Relaxed structures: Fm-3m Pt(111) on Pbcm CaNb2O4(010)

4 cells of Pt(111) on 1 of CaNb2O4(010), with [1-21] along [100]; the film is strained by +4.8% and +4.7% in the plane and −5.3% along its normal. The learned potential PET-MAD placed the film on the substrate, for up to three pairs of terminations. DFT then relaxed up to 6 Å on each side of the interface, with the rest of the substrate held and the rest of the film rigid, and the same atoms of each slab alone.

The interface (8 Ca, 16 Nb, 32 O and 24 Pt atoms), relaxed in r2SCAN+rVV10:
80
Lattice="5.0485 0 0 0 5.8308 0 0 0 50.4" pbc="T T F"
Ca 0.886 4.374 6.949
O 0.046 0.006 8.309
O 0.048 2.904 8.308
O 2.581 4.37 8.293
O 2.55 1.453 8.378
Nb 1.738 0.007 9.629
Nb 4.227 1.455 9.597
Nb 1.739 2.902 9.628
Nb 4.24 4.37 9.589
O 2.591 1.455 10.92
O 0.025 2.923 10.939
O 2.572 4.371 10.898
O 0.023 5.822 10.94
Ca 0.966 1.458 12.526
Ca 4.082 4.373 12.612
O 5.01 0.027 14.206
O 5.01 2.888 14.206
O 2.487 4.373 14.23
O 2.457 1.458 14.273
Nb 3.311 0 15.539
Nb 3.311 2.915 15.539
Nb 0.804 4.373 15.495
Nb 0.804 1.458 15.584
O 2.487 1.458 16.848
O 2.457 4.373 16.805
O 5.01 2.942 16.873
O 5.01 5.804 16.873
Ca 4.082 1.458 18.466
Ca 0.966 4.373 18.552
O 0.039 0.027 20.146
O 0.039 2.888 20.146
O 2.592 1.458 20.213
O 2.561 4.373 20.17
Nb 4.245 4.373 21.435
Nb 1.738 0 21.479
Nb 4.245 1.458 21.524
Nb 1.738 2.915 21.479
O 2.592 4.373 22.745
O 2.561 1.458 22.788
O 0.039 2.942 22.813
O 0.039 5.804 22.813
Ca 0.966 1.458 24.406
Ca 4.082 4.373 24.492
O 5.012 0.019 26.075
O 2.452 1.461 26.131
O 5.012 2.903 26.075
O 2.465 4.377 26.097
Nb 0.805 1.461 27.431
Nb 3.303 2.927 27.385
Nb 0.804 4.377 27.418
Nb 3.304 5.827 27.386
O 2.481 4.377 28.593
O 4.969 0.026 28.652
O 2.503 1.462 28.658
O 4.97 2.898 28.652
Ca 4.145 1.468 30.289
Pt 2.334 1.488 32.729
Pt 4.967 2.995 32.739
Pt 2.458 4.403 32.702
Pt 4.971 5.805 32.741
Pt 1.589 0.016 34.914
Pt 4.1 1.487 34.87
Pt 1.587 2.96 34.913
Pt 4.076 4.402 34.925
Pt 3.256 0.043 37.036
Pt 0.723 1.487 37.02
Pt 3.255 2.932 37.036
Pt 0.724 4.403 37.035
Pt 4.933 0.029 39.147
Pt 2.409 1.487 39.147
Pt 4.933 2.945 39.147
Pt 2.409 4.403 39.147
Pt 1.569 0.032 41.274
Pt 4.093 1.489 41.274
Pt 1.569 2.947 41.274
Pt 4.093 4.405 41.274
Pt 3.252 0.034 43.431
Pt 0.728 1.492 43.431
Pt 3.252 2.95 43.431
Pt 0.728 4.407 43.431

The slab of Pbcm CaNb2O4(010) alone (8 Ca, 16 Nb and 32 O atoms), relaxed in r2SCAN+rVV10:
56
Lattice="5.0485 0 0 0 5.8308 0 0 0 38.4" pbc="T T F"
Ca 0.886 4.374 7.639
O 0.046 0.006 9
O 0.048 2.904 8.999
O 2.581 4.37 8.984
O 2.55 1.453 9.069
Nb 1.738 0.007 10.319
Nb 4.227 1.455 10.288
Nb 1.739 2.902 10.318
Nb 4.24 4.37 10.28
O 2.591 1.455 11.611
O 0.025 2.923 11.63
O 2.572 4.371 11.589
O 0.023 5.822 11.631
Ca 0.966 1.458 13.217
Ca 4.082 4.373 13.303
O 5.01 0.027 14.896
O 5.01 2.888 14.896
O 2.487 4.373 14.921
O 2.457 1.458 14.964
Nb 3.311 0 16.23
Nb 3.311 2.915 16.23
Nb 0.804 4.373 16.186
Nb 0.804 1.458 16.274
O 2.487 1.458 17.539
O 2.457 4.373 17.496
O 5.01 2.942 17.563
O 5.01 5.804 17.563
Ca 4.082 1.458 19.157
Ca 0.966 4.373 19.243
O 0.039 0.027 20.836
O 0.039 2.888 20.836
O 2.592 1.458 20.904
O 2.561 4.373 20.861
Nb 4.245 4.373 22.125
Nb 1.738 0 22.17
Nb 4.245 1.458 22.214
Nb 1.738 2.915 22.17
O 2.592 4.373 23.436
O 2.561 1.458 23.479
O 0.039 2.942 23.503
O 0.039 5.804 23.503
Ca 0.966 1.458 25.097
Ca 4.082 4.373 25.183
O 5.015 0.011 26.771
O 2.456 1.458 26.825
O 5.015 2.905 26.771
O 2.467 4.374 26.793
Nb 0.799 1.458 28.122
Nb 3.302 2.926 28.083
Nb 0.809 4.374 28.117
Nb 3.302 5.822 28.083
O 2.487 4.374 29.324
O 4.982 0.011 29.397
O 2.489 1.458 29.406
O 4.982 2.906 29.397
Ca 4.155 1.458 30.796

The strained slab of Fm-3m Pt(111) alone (24 Pt atoms), relaxed in r2SCAN+rVV10:
24
Lattice="5.0485 0 0 0 5.8308 0 0 0 24" pbc="T T F"
Pt 4.936 0.038 6.673
Pt 2.412 1.495 6.673
Pt 4.936 2.953 6.673
Pt 2.412 4.411 6.673
Pt 1.57 0.036 8.834
Pt 4.094 1.494 8.834
Pt 1.57 2.951 8.834
Pt 4.094 4.409 8.834
Pt 3.247 0.035 10.948
Pt 0.723 1.492 10.948
Pt 3.247 2.95 10.948
Pt 0.723 4.408 10.948
Pt 4.93 0.035 13.069
Pt 2.406 1.492 13.069
Pt 4.93 2.95 13.069
Pt 2.406 4.408 13.069
Pt 1.566 0.037 15.196
Pt 4.09 1.495 15.196
Pt 1.566 2.952 15.196
Pt 4.09 4.41 15.196
Pt 3.25 0.04 17.353
Pt 0.725 1.497 17.353
Pt 3.25 2.955 17.353
Pt 0.725 4.413 17.353

The interface (8 Ca, 16 Nb, 32 O and 24 Pt atoms), relaxed in r2SCAN+rVV10:
80
Lattice="5.0485 0 0 0 5.8308 0 0 0 50.4" pbc="T T F"
Ca 4.236 1.464 6.856
O 0.015 0.055 8.369
O 2.597 1.456 8.363
O 0.018 2.857 8.372
O 2.575 4.369 8.361
Nb 1.731 2.927 9.621
Nb 4.239 4.371 9.586
Nb 1.731 5.815 9.62
Nb 4.232 1.456 9.744
O 2.532 1.456 10.947
O 2.583 4.372 10.893
O 0.043 2.955 10.987
O 0.044 5.791 10.986
Ca 0.966 1.458 12.564
Ca 4.082 4.373 12.649
O 5.01 0.027 14.243
O 5.01 2.888 14.243
O 2.457 1.458 14.31
O 2.487 4.373 14.268
Nb 0.804 4.373 15.532
Nb 3.311 0 15.576
Nb 0.804 1.458 15.621
Nb 3.311 2.915 15.576
O 2.457 4.373 16.843
O 2.487 1.458 16.885
O 5.01 2.942 16.91
O 5.01 5.804 16.91
Ca 4.082 1.458 18.503
Ca 0.966 4.373 18.589
O 0.039 0.027 20.183
O 0.039 2.888 20.183
O 2.561 4.373 20.207
O 2.592 1.458 20.25
Nb 1.738 0 21.516
Nb 1.738 2.915 21.516
Nb 4.245 4.373 21.472
Nb 4.245 1.458 21.561
O 2.561 1.458 22.825
O 0.039 2.942 22.85
O 2.592 4.373 22.782
O 0.039 5.804 22.85
Ca 0.966 1.458 24.443
Ca 4.082 4.373 24.529
O 5.003 0.033 26.102
O 5.003 2.881 26.102
O 2.517 4.372 26.146
O 2.448 1.457 26.189
Nb 0.83 4.372 27.351
Nb 3.312 0.02 27.464
Nb 0.796 1.457 27.498
Nb 3.312 2.894 27.464
O 2.478 1.457 28.679
O 5.026 2.985 28.673
O 2.435 4.372 28.676
O 5.026 5.759 28.673
Ca 0.798 4.371 30.387
Pt 4.986 0.047 32.823
Pt 2.449 1.448 32.785
Pt 4.988 2.85 32.822
Pt 2.582 4.363 32.815
Pt 3.319 0.005 34.999
Pt 0.831 1.447 35.01
Pt 3.32 2.888 34.999
Pt 0.807 4.362 34.952
Pt 4.183 1.446 37.121
Pt 1.651 2.917 37.122
Pt 4.184 4.361 37.105
Pt 1.651 5.805 37.122
Pt 2.498 1.446 39.233
Pt 5.022 2.903 39.233
Pt 2.498 4.361 39.233
Pt 5.022 5.819 39.233
Pt 0.814 1.448 41.359
Pt 3.338 2.905 41.359
Pt 0.814 4.363 41.359
Pt 3.338 5.821 41.359
Pt 4.179 1.45 43.517
Pt 1.654 2.908 43.517
Pt 4.179 4.366 43.517
Pt 1.654 5.823 43.517

The slab of Pbcm CaNb2O4(010) alone (8 Ca, 16 Nb and 32 O atoms), relaxed in r2SCAN+rVV10:
56
Lattice="5.0485 0 0 0 5.8308 0 0 0 38.4" pbc="T T F"
Ca 4.236 1.464 7.507
O 0.015 0.055 9.02
O 2.597 1.456 9.013
O 0.018 2.857 9.023
O 2.575 4.369 9.012
Nb 4.239 4.371 10.237
Nb 1.731 2.927 10.271
Nb 1.731 5.815 10.27
Nb 4.232 1.456 10.395
O 2.583 4.372 11.544
O 2.532 1.456 11.597
O 0.043 2.955 11.638
O 0.044 5.791 11.637
Ca 0.966 1.458 13.214
Ca 4.082 4.373 13.3
O 5.01 0.027 14.894
O 5.01 2.888 14.894
O 2.487 4.373 14.918
O 2.457 1.458 14.961
Nb 3.311 0 16.227
Nb 3.311 2.915 16.227
Nb 0.804 4.373 16.183
Nb 0.804 1.458 16.271
O 2.487 1.458 17.536
O 2.457 4.373 17.493
O 5.01 2.942 17.561
O 5.01 5.804 17.561
Ca 4.082 1.458 19.154
Ca 0.966 4.373 19.24
O 0.039 0.027 20.833
O 0.039 2.888 20.833
O 2.592 1.458 20.901
O 2.561 4.373 20.858
Nb 4.245 4.373 22.122
Nb 1.738 0 22.167
Nb 4.245 1.458 22.211
Nb 1.738 2.915 22.167
O 2.592 4.373 23.433
O 2.561 1.458 23.476
O 0.039 2.942 23.5
O 0.039 5.804 23.5
Ca 0.966 1.458 25.094
Ca 4.082 4.373 25.18
O 5.004 0.04 26.755
O 2.454 1.459 26.843
O 5.005 2.877 26.755
O 2.518 4.374 26.797
Nb 0.814 4.374 27.998
Nb 3.312 0.015 28.118
Nb 3.312 2.902 28.118
Nb 0.808 1.459 28.152
O 2.483 1.458 29.367
O 5.032 2.981 29.374
O 2.435 4.374 29.376
O 5.032 5.767 29.374
Ca 0.803 4.374 30.87
